Relaxed point defects in InGa7O12 (P-1)

Each is one defect in a periodic cell, named by the atoms that it adds and removes. Nearby atoms may have rearranged, and its site needn't be the most stable one. Unless it was free, the lattice is the bulk crystal's, which may come from another functional.

N in place of one O atom (Ga42In6NO71, charge +3), loosely relaxed in r2SCAN:
120
Lattice="-5.5299 1.9304 8.0028 -6.7356 5.2293 -8.0212 -10.6785 -7.115 -0.0168" pbc="T T T"
O -16.57 -2.432 -7.018
Ga -10.736 2.725 -6.376
Ga -12.63 0.008 -6.294
O -13.926 1.653 -6.29
O -14.428 -0.971 -5.861
Ga -17.812 -1.999 -5.676
In -15.713 0.736 -5.528
O -9.118 2.547 -5.54
O -11.855 3.358 -5.05
O -17.355 -0.382 -4.91
O -9.668 -0.427 -4.858
O -12.411 0.571 -4.468
Ga -14.277 -2.183 -4.391
Ga -5.662 2.234 -4.364
Ga -13.292 2.297 -4.314
O -6.967 3.854 -4.315
O -15.04 1.441 -3.656
O -7.399 1.369 -3.744
Ga -8.697 2.956 -3.721
O -12.645 -2.378 -3.611
Ga -18.501 0.323 -3.627
Ga -10.795 0.319 -3.609
O -9.593 4.703 -3.538
O -15.4 -1.398 -3.174
O -10.165 1.934 -2.963
O -12.897 2.721 -2.479
O -5.24 2.699 -2.546
In -16.924 -2.597 -2.363
Ga -7.261 0.116 -2.372
In -9.345 -2.524 -2.316
Ga -14.907 0.162 -2.321
O -18.416 -0.858 -2.166
O -10.71 -0.852 -2.148
O -11.231 -3.528 -1.87
O -8.095 3.473 -1.782
Ga -14.337 -4.626 -1.678
Ga -12.391 -1.86 -1.725
Ga -9.199 5.021 -1.679
Ga -11.29 2.556 -1.633
O -13.321 -0.198 -1.515
O -5.66 -0.196 -1.544
O -8.508 0.617 -1.09
O -16.165 0.711 -1.079
O -13.854 -2.945 -1.03
O -10.812 4.277 -0.995
O -6.202 -2.911 -0.937
Ga -11.117 -4.816 -0.571
O -16.636 -1.99 -0.367
Ga -7.981 2.223 -0.384
Ga -15.619 2.337 -0.383
O -9.048 -2.052 -0.273
Ga -2.388 -0.387 -0.26
Ga -17.57 -0.33 -0.286
Ga -10.001 -0.344 -0.265
O -13.597 5.147 -0.31
O -18.794 1.27 -0.155
O -11.204 1.347 -0.212
O -3.568 1.319 -0.21
O -19.415 -1.33 0.143
O -11.739 -1.298 0.225
O -4.09 -1.305 0.218
Ga -14.933 -2.242 0.286
Ga -5.312 0.341 0.281
Ga -12.944 0.375 0.286
O -13.945 2.04 0.286
O -6.287 2.014 0.265
Ga -7.339 -2.269 0.385
Ga -20.436 0.263 0.422
Ga -11.915 4.91 0.372
O -11.969 -4.221 0.939
O -9.055 2.943 0.937
O -16.718 2.979 0.964
O -6.801 -0.653 1.068
O -14.437 -0.648 1.058
O -9.62 0.229 1.533
O -1.993 0.2 1.541
Ga -13.592 -5.235 1.621
O -14.777 -3.526 1.647
Ga -11.608 -2.514 1.626
O -17.278 0.207 1.558
Ga -8.609 4.582 1.64
Ga -10.564 1.915 1.663
O -11.736 3.649 1.733
O -12.263 0.918 2.138
O -4.608 0.914 2.158
In -6.017 2.614 2.244
Ga -15.644 -0.081 2.341
In -13.632 2.648 2.273
O -17.647 -2.628 2.42
Ga -8.021 -0.109 2.36
O -10.027 -2.699 2.526
O -20.43 -1.826 2.88
O -12.757 -1.916 3
O -7.523 1.475 3.163
Ga -14.306 -2.955 3.42
O -13.35 -4.627 3.503
O -10.274 2.468 3.5
Ga -12.131 -0.25 3.58
Ga -4.458 -0.256 3.608
O -15.448 -1.365 3.72
O -7.879 -1.367 3.726
O -15.964 -3.761 4.217
Ga -17.307 -2.173 4.252
Ga -9.631 -2.19 4.361
Ga -8.698 2.189 4.39
O -10.539 -0.499 4.452
O -13.241 0.404 4.896
O -5.547 0.417 4.938
O -8.058 3.834 4.989
O -11.168 -3.273 5.055
Ga -5.378 2.085 5.561
In -7.194 -0.695 5.717
O -8.574 1.02 5.846
O -13.962 -2.562 6.238
O -9.095 -1.662 6.249
Ga -10.262 0.053 6.305
Ga -12.066 -2.688 6.525
O -14.491 -4.738 6.595
O -6.535 2.59 6.891
N -14.65 -3.404 7.188

N in place of one O atom (Ga42In6NO71, charge +2, atomic moments summing to 0.7 μB), loosely relaxed in r2SCAN:
120
Lattice="-5.5299 1.9304 8.0028 -6.7356 5.2293 -8.0212 -10.6785 -7.115 -0.0168" pbc="T T T"
O -16.557 -2.47 -7.017
Ga -10.739 2.724 -6.396
Ga -12.642 -0.028 -6.299
O -14.425 -0.984 -5.91
Ga -17.799 -2.006 -5.696
In -15.717 0.718 -5.625
O -9.133 2.548 -5.537
O -11.875 3.344 -5.077
O -17.353 -0.371 -4.95
O -9.661 -0.429 -4.855
O -12.429 0.557 -4.479
Ga -14.276 -2.17 -4.434
Ga -5.667 2.247 -4.365
Ga -13.319 2.289 -4.342
O -6.973 3.851 -4.331
O -15.077 1.424 -3.704
O -7.41 1.379 -3.739
Ga -8.725 2.989 -3.706
O -12.652 -2.394 -3.613
Ga -18.492 0.314 -3.637
Ga -10.807 0.32 -3.629
O -9.618 4.715 -3.59
O -15.392 -1.423 -3.184
O -10.189 1.931 -2.981
O -12.922 2.702 -2.505
O -5.266 2.702 -2.535
In -16.959 -2.584 -2.368
Ga -7.276 0.134 -2.364
Ga -14.926 0.15 -2.353
In -9.363 -2.517 -2.295
O -18.323 -0.861 -2.2
O -10.723 -0.841 -2.156
O -11.232 -3.531 -1.855
O -8.16 3.55 -1.8
Ga -14.353 -4.609 -1.69
Ga -12.406 -1.85 -1.744
Ga -9.328 5.212 -1.73
O -20.915 -0.195 -1.583
O -5.668 -0.195 -1.554
Ga -11.312 2.541 -1.645
O -13.34 -0.191 -1.524
O -16.166 0.708 -1.094
O -8.516 0.671 -1.089
O -13.856 -2.938 -1.037
O -6.217 -2.9 -0.967
O -10.832 4.212 -0.991
Ga -11.139 -4.78 -0.511
O -16.626 -2.004 -0.361
Ga -15.621 2.328 -0.391
Ga -7.99 2.302 -0.411
N -9.155 -5.02 -0.309
O -9.033 -1.974 -0.282
Ga -17.577 -0.354 -0.282
Ga -2.343 -0.374 -0.3
Ga -10.01 -0.303 -0.274
O -13.6 5.137 -0.326
O -18.756 1.265 -0.152
O -11.222 1.339 -0.213
O -3.551 1.313 -0.238
O -19.337 -1.302 0.182
O -11.749 -1.293 0.215
O -4.083 -1.301 0.199
Ga -20.498 0.291 0.249
Ga -14.935 -2.245 0.281
Ga -12.952 0.375 0.286
Ga -5.311 0.361 0.255
O -13.953 2.036 0.294
O -6.298 2.034 0.263
Ga -7.33 -2.246 0.371
Ga -11.909 4.891 0.352
O -12.071 -4.178 0.941
O -16.731 2.973 0.95
O -9.045 2.958 0.963
O -14.427 -0.661 1.068
O -6.797 -0.632 1.06
O -9.643 0.238 1.536
O -1.973 0.205 1.505
Ga -13.596 -5.253 1.619
O -14.8 -3.532 1.642
Ga -11.64 -2.495 1.63
O -17.247 0.199 1.561
Ga -8.578 4.615 1.636
O -7.185 -3.551 1.718
Ga -10.562 1.937 1.671
O -11.742 3.641 1.737
O -12.27 0.924 2.148
O -4.608 0.909 2.131
Ga -8.038 -0.108 2.341
In -6.015 2.592 2.274
In -13.639 2.661 2.28
Ga -15.629 -0.09 2.355
O -17.629 -2.653 2.463
O -10.053 -2.713 2.512
O -20.411 -1.849 2.901
O -12.779 -1.899 3.009
O -7.556 1.481 3.131
Ga -14.317 -2.972 3.383
O -13.334 -4.625 3.479
O -10.283 2.47 3.522
Ga -4.498 -0.269 3.591
Ga -12.141 -0.235 3.595
O -15.431 -1.371 3.744
O -7.903 -1.37 3.706
O -15.883 -3.782 4.282
Ga -17.294 -2.199 4.289
Ga -9.65 -2.198 4.343
O -10.541 -0.491 4.448
Ga -8.687 2.198 4.385
O -13.257 0.407 4.915
O -5.614 0.452 4.86
O -11.234 -3.244 5.043
O -8.044 3.822 5.022
Ga -5.12 2.026 5.646
In -7.186 -0.689 5.692
O -8.564 1.032 5.846
O -9.097 -1.668 6.235
Ga -10.251 0.058 6.303
Ga -12.059 -2.699 6.564
O -14.041 -2.553 6.599
O -6.373 2.584 6.911

N in place of one O atom (Ga42In6NO71, atomic moments summing to 0.8 μB), loosely relaxed in r2SCAN:
120
Lattice="-5.5299 1.9304 8.0028 -6.7356 5.2293 -8.0212 -10.6785 -7.115 -0.0168" pbc="T T T"
O -16.557 -2.536 -6.978
Ga -10.719 2.727 -6.396
Ga -12.672 0.01 -6.349
O -13.858 1.705 -6.273
O -14.367 -0.991 -5.885
Ga -17.794 -2.008 -5.697
In -15.746 0.726 -5.73
O -9.111 2.554 -5.542
O -14.886 -3.773 -5.071
O -11.854 3.356 -5.08
O -17.324 -0.412 -4.915
O -9.677 -0.43 -4.891
O -12.396 0.551 -4.493
Ga -14.262 -2.155 -4.422
Ga -13.307 2.27 -4.366
Ga -5.671 2.255 -4.353
O -6.98 3.861 -4.303
O -15.044 1.403 -3.745
O -7.41 1.39 -3.726
Ga -8.717 3.002 -3.703
O -12.663 -2.427 -3.558
Ga -18.446 0.3 -3.646
Ga -10.799 0.29 -3.622
O -9.624 4.72 -3.568
O -15.388 -1.442 -3.158
O -10.177 1.925 -3.009
O -12.91 2.732 -2.542
O -5.268 2.69 -2.515
Ga -14.914 0.15 -2.374
In -16.956 -2.589 -2.334
In -9.31 -2.609 -2.318
Ga -7.292 0.143 -2.349
O -18.329 -0.86 -2.183
O -10.695 -0.883 -2.159
O -11.198 -3.588 -1.781
O -8.17 3.554 -1.781
Ga -14.34 -4.608 -1.674
Ga -12.386 -1.901 -1.702
Ga -11.302 2.566 -1.678
Ga -9.345 5.265 -1.71
O -20.954 -0.152 -1.571
O -13.325 -0.213 -1.536
O -5.686 -0.206 -1.537
O -16.143 0.692 -1.093
O -8.537 0.681 -1.06
O -13.884 -2.94 -1.002
O -6.222 -2.946 -0.987
O -10.85 4.255 -1.02
Ga -11.023 -4.829 -0.39
Ga -15.62 2.321 -0.411
Ga -7.995 2.319 -0.388
O -16.643 -1.992 -0.331
O -8.992 -2.021 -0.313
Ga -10.012 -0.379 -0.273
Ga -17.634 -0.316 -0.315
Ga -2.343 -0.35 -0.297
O -13.614 5.139 -0.332
O -3.571 1.313 -0.225
O -18.855 1.353 -0.243
N -11.198 1.398 -0.2
O -19.372 -1.263 0.179
O -11.746 -1.336 0.203
O -4.083 -1.305 0.195
Ga -20.597 0.4 0.246
O -9.332 -5.091 0.285
Ga -14.959 -2.278 0.349
Ga -12.965 0.321 0.284
Ga -5.308 0.363 0.269
O -13.923 2.027 0.273
O -6.305 2.034 0.283
Ga -7.299 -2.282 0.361
Ga -11.922 4.878 0.351
O -16.693 2.978 0.947
O -12.106 -4.177 0.959
O -6.794 -0.648 1.046
O -9.037 2.986 0.98
O -14.452 -0.652 1.054
O -17.27 0.25 1.496
O -9.639 0.211 1.53
O -1.982 0.214 1.517
Ga -11.647 -2.517 1.644
Ga -10.568 1.943 1.645
Ga -8.596 4.66 1.629
Ga -13.602 -5.213 1.663
O -14.782 -3.513 1.741
O -11.764 3.651 1.754
O -12.28 0.913 2.141
O -4.613 0.907 2.135
Ga -15.68 -0.096 2.332
Ga -8.023 -0.111 2.327
In -13.637 2.644 2.286
In -5.995 2.63 2.29
O -10.03 -2.674 2.483
O -17.666 -2.637 2.468
O -12.772 -1.871 2.956
O -7.559 1.483 3.113
O -13.313 -4.666 3.517
O -10.292 2.466 3.508
Ga -4.495 -0.256 3.598
Ga -12.148 -0.247 3.602
Ga -14.231 -2.954 3.657
O -7.894 -1.361 3.698
O -15.541 -1.345 3.703
O -15.966 -3.81 4.262
Ga -17.279 -2.212 4.309
Ga -9.624 -2.223 4.317
Ga -8.692 2.199 4.37
O -10.546 -0.511 4.457
O -13.272 0.472 4.87
O -5.62 0.468 4.857
O -11.081 -3.31 5.025
O -8.061 3.817 5.022
O -13.822 -2.508 5.492
In -7.19 -0.673 5.68
Ga -5.147 2.055 5.652
O -8.579 1.04 5.838
O -9.069 -1.665 6.228
Ga -12.212 -2.684 6.346
Ga -10.264 0.036 6.307
O -6.385 2.589 6.929

Cu in place of one In atom (CuGa42In5O72, atomic moments summing to 1.9 μB), relaxed in r2SCAN:
120
Lattice="-5.5299 1.9304 8.0028 -6.7356 5.2293 -8.0212 -10.6785 -7.115 -0.0168" pbc="T T T"
O -16.537 -2.545 -6.982
Ga -10.743 2.724 -6.386
Ga -12.722 0.016 -6.349
O -14.431 -0.926 -5.849
Ga -17.725 -1.941 -5.704
Cu -15.692 0.717 -5.698
O -9.138 2.547 -5.526
O -14.885 -3.761 -5.079
O -11.891 3.341 -5.071
O -17.2 -0.323 -4.973
O -9.685 -0.427 -4.9
O -12.406 0.556 -4.504
Ga -14.273 -2.138 -4.417
Ga -13.351 2.246 -4.369
Ga -5.666 2.268 -4.356
O -6.98 3.898 -4.314
O -15.076 1.344 -3.816
Ga -18.371 0.32 -3.69
O -7.405 1.411 -3.736
Ga -8.722 3.018 -3.702
O -12.667 -2.43 -3.559
Ga -10.806 0.301 -3.638
O -9.656 4.714 -3.551
O -15.389 -1.469 -3.126
O -10.183 1.922 -2.988
O -12.942 2.69 -2.525
O -5.261 2.686 -2.513
Ga -14.927 0.143 -2.387
Ga -7.268 0.143 -2.369
In -16.96 -2.6 -2.318
In -9.313 -2.59 -2.344
O -18.329 -0.853 -2.212
O -10.702 -0.869 -2.178
O -11.181 -3.586 -1.775
O -8.171 3.562 -1.779
Ga -14.33 -4.604 -1.664
Ga -12.383 -1.888 -1.7
Ga -11.322 2.539 -1.669
Ga -9.358 5.276 -1.706
O -13.332 -0.198 -1.54
O -5.672 -0.218 -1.544
O -20.977 -0.147 -1.536
O -16.156 0.694 -1.102
O -8.51 0.681 -1.094
O -13.881 -2.931 -1.001
O -6.24 -2.946 -0.971
O -10.852 4.21 -1.003
Ga -15.654 2.323 -0.395
Ga -8.002 2.31 -0.396
Ga -10.988 -4.8 -0.346
O -16.644 -1.987 -0.318
O -9.013 -1.997 -0.344
Ga -17.643 -0.314 -0.321
Ga -9.999 -0.328 -0.314
Ga -2.331 -0.34 -0.278
O -13.607 5.15 -0.328
O -11.223 1.337 -0.237
O -3.574 1.306 -0.219
O -18.876 1.353 -0.243
O -19.375 -1.257 0.178
O -11.724 -1.295 0.203
O -4.075 -1.306 0.208
Ga -5.315 0.345 0.27
Ga -20.613 0.438 0.28
Ga -12.965 0.375 0.268
O -13.968 2.048 0.287
O -6.318 2.015 0.292
O -9.327 -5.034 0.437
Ga -14.948 -2.266 0.355
Ga -7.361 -2.317 0.374
Ga -11.922 4.876 0.354
O -12.148 -4.146 0.924
O -16.753 2.991 0.943
O -6.804 -0.683 1.048
O -9.075 2.977 0.957
O -14.448 -0.634 1.054
O -9.635 0.225 1.508
O -1.942 0.24 1.534
O -17.301 0.255 1.503
Ga -11.585 -2.529 1.615
Ga -8.606 4.651 1.621
Ga -13.599 -5.208 1.661
O -14.785 -3.512 1.746
Ga -10.569 1.93 1.662
O -11.755 3.633 1.742
O -7.245 -3.568 1.768
O -12.259 0.929 2.126
O -4.613 0.897 2.142
Ga -15.694 -0.091 2.319
Ga -8.027 -0.116 2.323
In -13.64 2.65 2.286
In -5.992 2.627 2.292
O -9.964 -2.812 2.447
O -17.683 -2.656 2.474
O -12.72 -1.886 2.938
O -7.563 1.477 3.112
O -13.268 -4.669 3.508
O -10.284 2.474 3.514
Ga -14.202 -2.96 3.646
Ga -4.521 -0.268 3.605
Ga -12.137 -0.246 3.577
O -15.535 -1.351 3.685
O -7.905 -1.372 3.701
O -15.951 -3.818 4.259
Ga -9.619 -2.26 4.283
Ga -17.275 -2.216 4.313
O -10.537 -0.534 4.437
Ga -8.686 2.196 4.38
O -13.26 0.477 4.841
O -5.631 0.46 4.878
O -11.075 -3.294 5.027
O -8.051 3.81 5.035
O -13.828 -2.504 5.491
In -7.203 -0.689 5.694
Ga -5.159 2.059 5.661
O -8.573 1.036 5.846
O -9.079 -1.677 6.225
Ga -12.215 -2.681 6.342
Ga -10.267 0.02 6.307
O -17.039 -4.498 6.945

Cu in place of one In atom (CuGa42In5O72, charge +2), loosely relaxed in r2SCAN:
120
Lattice="-5.5299 1.9304 8.0028 -6.7356 5.2293 -8.0212 -10.6785 -7.115 -0.0168" pbc="T T T"
O -11.235 1.07 -7.067
O -16.518 -2.549 -6.987
Ga -12.693 0.01 -6.351
Ga -10.728 2.728 -6.389
O -14.45 -0.899 -5.829
Ga -17.71 -1.956 -5.712
Cu -15.676 0.708 -5.689
O -9.13 2.55 -5.526
O -14.881 -3.75 -5.093
O -11.895 3.336 -5.081
O -17.172 -0.291 -5.01
O -9.694 -0.423 -4.911
O -12.413 0.565 -4.518
Ga -14.268 -2.152 -4.39
Ga -13.331 2.257 -4.359
Ga -5.663 2.261 -4.361
O -6.968 3.911 -4.314
O -15.079 1.313 -3.845
Ga -18.361 0.323 -3.679
O -7.4 1.424 -3.733
Ga -8.723 3.017 -3.701
O -12.652 -2.428 -3.563
Ga -10.807 0.299 -3.641
O -9.653 4.714 -3.56
O -15.41 -1.462 -3.141
O -10.189 1.921 -2.991
O -12.956 2.675 -2.518
O -5.238 2.684 -2.525
In -9.304 -2.58 -2.359
Ga -14.923 0.12 -2.368
Ga -7.262 0.15 -2.372
In -16.954 -2.622 -2.302
O -18.316 -0.856 -2.22
O -10.701 -0.87 -2.181
O -11.169 -3.585 -1.78
O -15.805 3.55 -1.797
O -8.17 3.56 -1.782
Ga -14.313 -4.609 -1.665
Ga -12.372 -1.888 -1.699
Ga -11.32 2.528 -1.662
Ga -9.355 5.265 -1.717
O -13.322 -0.195 -1.542
O -5.668 -0.219 -1.544
O -20.962 -0.143 -1.546
O -16.159 0.703 -1.107
O -8.508 0.675 -1.094
O -13.874 -2.929 -1.008
O -6.229 -2.95 -0.961
O -10.854 4.205 -1.011
Ga -10.994 -4.787 -0.357
Ga -15.644 2.33 -0.388
Ga -8 2.305 -0.399
O -16.635 -1.985 -0.317
O -9.028 -2.011 -0.343
Ga -17.64 -0.325 -0.325
Ga -9.998 -0.329 -0.319
Ga -2.324 -0.34 -0.28
O -13.599 5.155 -0.324
O -11.218 1.33 -0.231
O -3.555 1.304 -0.219
O -18.88 1.352 -0.228
O -19.369 -1.259 0.175
O -11.719 -1.299 0.203
O -4.063 -1.302 0.209
Ga -7.369 -2.302 0.349
Ga -5.303 0.344 0.267
Ga -20.594 0.409 0.263
Ga -12.961 0.377 0.274
O -6.312 2.009 0.284
O -13.963 2.052 0.287
Ga -14.938 -2.271 0.356
Ga -11.916 4.862 0.353
O -9.32 -5.032 0.476
O -12.139 -4.151 0.925
O -9.072 2.969 0.955
O -6.792 -0.696 1.055
O -14.443 -0.635 1.052
O -17.31 0.246 1.504
O -9.636 0.199 1.518
O -1.919 0.251 1.536
Ga -11.591 -2.533 1.603
Ga -8.593 4.638 1.616
Ga -13.604 -5.21 1.657
O -14.769 -3.514 1.747
Ga -10.564 1.923 1.664
O -11.748 3.632 1.747
O -7.303 -3.587 1.767
O -12.254 0.93 2.125
O -4.604 0.893 2.137
Ga -15.688 -0.095 2.321
Ga -8.016 -0.116 2.326
In -13.635 2.649 2.291
In -5.985 2.625 2.285
O -9.936 -2.853 2.445
O -17.673 -2.655 2.468
O -12.685 -1.899 2.953
O -7.551 1.472 3.111
O -13.24 -4.669 3.501
O -10.273 2.476 3.513
Ga -14.197 -2.964 3.647
Ga -4.519 -0.269 3.599
Ga -12.129 -0.235 3.575
O -15.52 -1.355 3.683
O -7.906 -1.395 3.698
O -15.935 -3.823 4.252
Ga -17.257 -2.22 4.303
Ga -9.611 -2.237 4.312
O -10.528 -0.531 4.436
Ga -8.675 2.194 4.376
O -13.252 0.483 4.838
O -5.626 0.452 4.877
O -11.054 -3.295 5.034
O -8.025 3.804 5.039
O -13.822 -2.511 5.503
Ga -5.148 2.053 5.646
In -7.193 -0.682 5.7
O -8.561 1.038 5.847
Ga -12.206 -2.681 6.347
Ga -10.256 0.029 6.31
O -17.01 -4.496 6.951

Cu in place of one In atom (CuGa42In5O72, charge -4), loosely relaxed in r2SCAN:
120
Lattice="-5.5299 1.9304 8.0028 -6.7356 5.2293 -8.0212 -10.6785 -7.115 -0.0168" pbc="T T T"
O -16.562 -2.531 -6.967
Ga -10.767 2.71 -6.363
Ga -12.749 0.018 -6.32
O -13.796 1.705 -6.233
O -14.33 -1.052 -5.929
Ga -17.757 -1.941 -5.67
O -9.137 2.552 -5.523
O -14.896 -3.788 -5.048
O -11.868 3.344 -5.024
O -17.282 -0.369 -4.924
O -9.665 -0.432 -4.881
Ga -14.272 -2.125 -4.449
O -12.412 0.522 -4.448
Ga -13.377 2.229 -4.361
Ga -5.674 2.254 -4.332
O -6.978 3.858 -4.305
Ga -18.4 0.302 -3.674
O -7.406 1.387 -3.732
O -15.046 1.475 -3.67
Ga -8.712 3.013 -3.697
O -12.678 -2.43 -3.556
Ga -10.802 0.291 -3.623
O -9.641 4.714 -3.538
O -15.365 -1.464 -3.122
O -10.157 1.911 -2.979
O -12.895 2.713 -2.513
O -5.28 2.678 -2.485
Ga -7.27 0.127 -2.36
Ga -14.926 0.174 -2.399
In -16.956 -2.578 -2.324
In -9.308 -2.618 -2.315
O -18.332 -0.856 -2.18
O -10.688 -0.88 -2.167
O -11.209 -3.58 -1.776
O -8.166 3.553 -1.776
Ga -14.342 -4.609 -1.65
Ga -12.387 -1.886 -1.704
Ga -11.294 2.546 -1.662
Ga -9.343 5.277 -1.686
O -20.969 -0.17 -1.535
O -13.333 -0.204 -1.542
O -5.67 -0.212 -1.529
O -16.154 0.67 -1.077
O -8.511 0.678 -1.086
O -13.884 -2.934 -0.993
O -6.265 -2.942 -0.974
O -10.838 4.215 -0.981
Ga -10.971 -4.812 -0.353
Ga -15.657 2.311 -0.395
Ga -7.998 2.31 -0.387
O -16.654 -2.003 -0.304
O -9.001 -1.986 -0.332
Ga -2.347 -0.35 -0.262
Ga -17.652 -0.313 -0.298
Ga -10.002 -0.336 -0.3
O -18.838 1.342 -0.258
O -13.618 5.137 -0.297
O -11.219 1.34 -0.235
O -3.582 1.309 -0.2
O -9.265 -5.041 0.179
O -19.373 -1.283 0.176
O -11.735 -1.292 0.193
O -4.1 -1.31 0.231
Ga -5.325 0.341 0.294
Ga -12.954 0.369 0.257
Ga -20.622 0.473 0.296
O -13.955 2.042 0.273
O -6.313 2.023 0.299
Ga -14.957 -2.265 0.36
Ga -7.361 -2.343 0.422
Ga -11.92 4.886 0.368
O -12.123 -4.143 0.944
O -14.439 -0.633 1.05
O -16.714 2.958 0.98
O -9.076 2.98 0.967
O -6.822 -0.666 1.052
O -1.978 0.217 1.544
O -17.265 0.26 1.503
O -9.622 0.271 1.493
Ga -11.576 -2.502 1.641
Ga -8.617 4.659 1.633
Ga -13.585 -5.208 1.677
O -14.789 -3.516 1.747
Ga -10.575 1.935 1.669
O -11.751 3.626 1.749
O -12.258 0.919 2.13
Cu -9.078 -4.425 2.215
O -4.623 0.903 2.157
Ga -15.681 -0.091 2.328
Ga -8.048 -0.125 2.341
In -6.001 2.627 2.308
In -13.646 2.652 2.276
O -9.974 -2.509 2.448
O -17.69 -2.648 2.483
O -12.777 -1.872 2.928
O -7.58 1.487 3.121
O -13.314 -4.671 3.53
O -10.297 2.46 3.534
Ga -14.22 -2.957 3.644
Ga -12.126 -0.264 3.588
Ga -4.513 -0.257 3.626
O -15.546 -1.35 3.694
O -7.873 -1.327 3.735
O -15.975 -3.81 4.28
Ga -9.615 -2.263 4.273
Ga -17.286 -2.205 4.325
Ga -8.7 2.183 4.406
O -10.535 -0.504 4.472
O -13.263 0.461 4.852
O -5.629 0.471 4.9
O -11.095 -3.293 5.018
O -8.069 3.813 5.038
O -13.817 -2.507 5.464
In -7.198 -0.703 5.718
Ga -5.157 2.07 5.692
O -8.577 1.033 5.875
Ga -12.225 -2.689 6.35
O -9.096 -1.652 6.266
Ga -10.278 0.006 6.33
O -6.407 2.605 6.959

Cu in place of one In atom (CuGa42In5O72, charge -1, atomic moments summing to 1 μB), loosely relaxed in r2SCAN:
120
Lattice="-5.5299 1.9304 8.0028 -6.7356 5.2293 -8.0212 -10.6785 -7.115 -0.0168" pbc="T T T"
O -16.56 -2.549 -6.958
Ga -10.75 2.713 -6.379
Ga -12.721 0.029 -6.346
O -13.776 1.719 -6.273
O -14.394 -0.951 -5.862
Ga -17.769 -1.968 -5.675
Cu -15.714 0.723 -5.707
O -9.138 2.539 -5.516
O -14.891 -3.775 -5.057
O -11.854 3.352 -5.043
O -17.296 -0.413 -4.891
O -9.666 -0.442 -4.881
O -12.392 0.531 -4.478
Ga -14.271 -2.132 -4.433
Ga -13.345 2.236 -4.398
Ga -5.675 2.257 -4.34
O -6.993 3.849 -4.298
O -15.066 1.355 -3.824
Ga -18.42 0.29 -3.666
O -7.41 1.383 -3.73
Ga -8.728 3.002 -3.687
O -12.671 -2.441 -3.55
Ga -10.797 0.287 -3.626
O -9.645 4.714 -3.529
O -15.367 -1.486 -3.11
O -10.176 1.908 -2.971
O -12.934 2.686 -2.535
O -5.276 2.684 -2.496
Ga -7.271 0.125 -2.361
Ga -14.927 0.153 -2.413
In -16.969 -2.584 -2.326
In -9.31 -2.607 -2.324
O -18.353 -0.86 -2.166
O -10.695 -0.884 -2.167
O -11.186 -3.592 -1.762
O -15.812 3.544 -1.803
O -8.173 3.556 -1.767
Ga -14.342 -4.605 -1.658
Ga -12.388 -1.893 -1.696
Ga -11.328 2.532 -1.666
Ga -9.365 5.273 -1.674
O -20.992 -0.156 -1.507
O -13.337 -0.204 -1.541
O -5.668 -0.221 -1.545
O -11.528 -6.43 -1.05
O -16.151 0.682 -1.107
O -8.508 0.679 -1.088
O -13.881 -2.939 -0.989
O -6.237 -2.948 -1
O -10.859 4.2 -0.99
Ga -15.639 2.31 -0.408
Ga -7.998 2.307 -0.388
Ga -10.982 -4.809 -0.324
O -16.65 -1.992 -0.315
O -8.982 -1.991 -0.339
Ga -17.65 -0.313 -0.31
Ga -9.994 -0.341 -0.306
Ga -2.342 -0.349 -0.274
O -13.611 5.141 -0.333
O -18.868 1.348 -0.249
O -11.221 1.331 -0.235
O -3.584 1.302 -0.216
O -19.387 -1.266 0.201
O -11.725 -1.299 0.204
O -4.087 -1.318 0.208
Ga -5.315 0.345 0.273
Ga -12.959 0.365 0.265
Ga -20.625 0.454 0.313
O -13.95 2.041 0.279
O -6.315 2.021 0.298
O -9.328 -5.033 0.427
Ga -14.955 -2.265 0.355
Ga -7.322 -2.32 0.382
Ga -11.927 4.878 0.363
O -12.157 -4.149 0.938
O -6.804 -0.658 1.04
O -16.697 2.964 0.955
O -9.077 2.973 0.963
O -14.446 -0.637 1.056
O -9.63 0.236 1.505
O -1.98 0.214 1.536
O -17.284 0.259 1.5
Ga -11.585 -2.527 1.633
Ga -8.616 4.645 1.637
Ga -13.601 -5.213 1.671
O -14.798 -3.51 1.748
Ga -10.573 1.926 1.665
O -11.757 3.624 1.746
O -12.258 0.92 2.131
O -4.618 0.9 2.149
Ga -15.69 -0.094 2.325
Ga -8.029 -0.123 2.325
In -13.644 2.645 2.282
In -5.995 2.622 2.301
O -9.973 -2.757 2.436
O -17.692 -2.663 2.486
O -12.748 -1.885 2.938
O -7.569 1.475 3.117
O -13.32 -4.676 3.528
O -10.288 2.467 3.521
Ga -12.138 -0.259 3.583
Ga -4.502 -0.256 3.618
Ga -14.219 -2.96 3.65
O -15.543 -1.352 3.695
O -7.894 -1.366 3.7
O -15.97 -3.819 4.273
Ga -9.623 -2.282 4.258
Ga -17.282 -2.219 4.327
O -10.532 -0.536 4.433
Ga -8.691 2.189 4.387
O -13.26 0.459 4.851
O -5.626 0.466 4.885
O -11.091 -3.31 5.016
O -8.063 3.805 5.043
O -13.833 -2.517 5.493
In -7.2 -0.701 5.684
Ga -5.166 2.062 5.681
O -8.573 1.027 5.851
Ga -12.214 -2.691 6.339
Ga -10.265 0.005 6.301
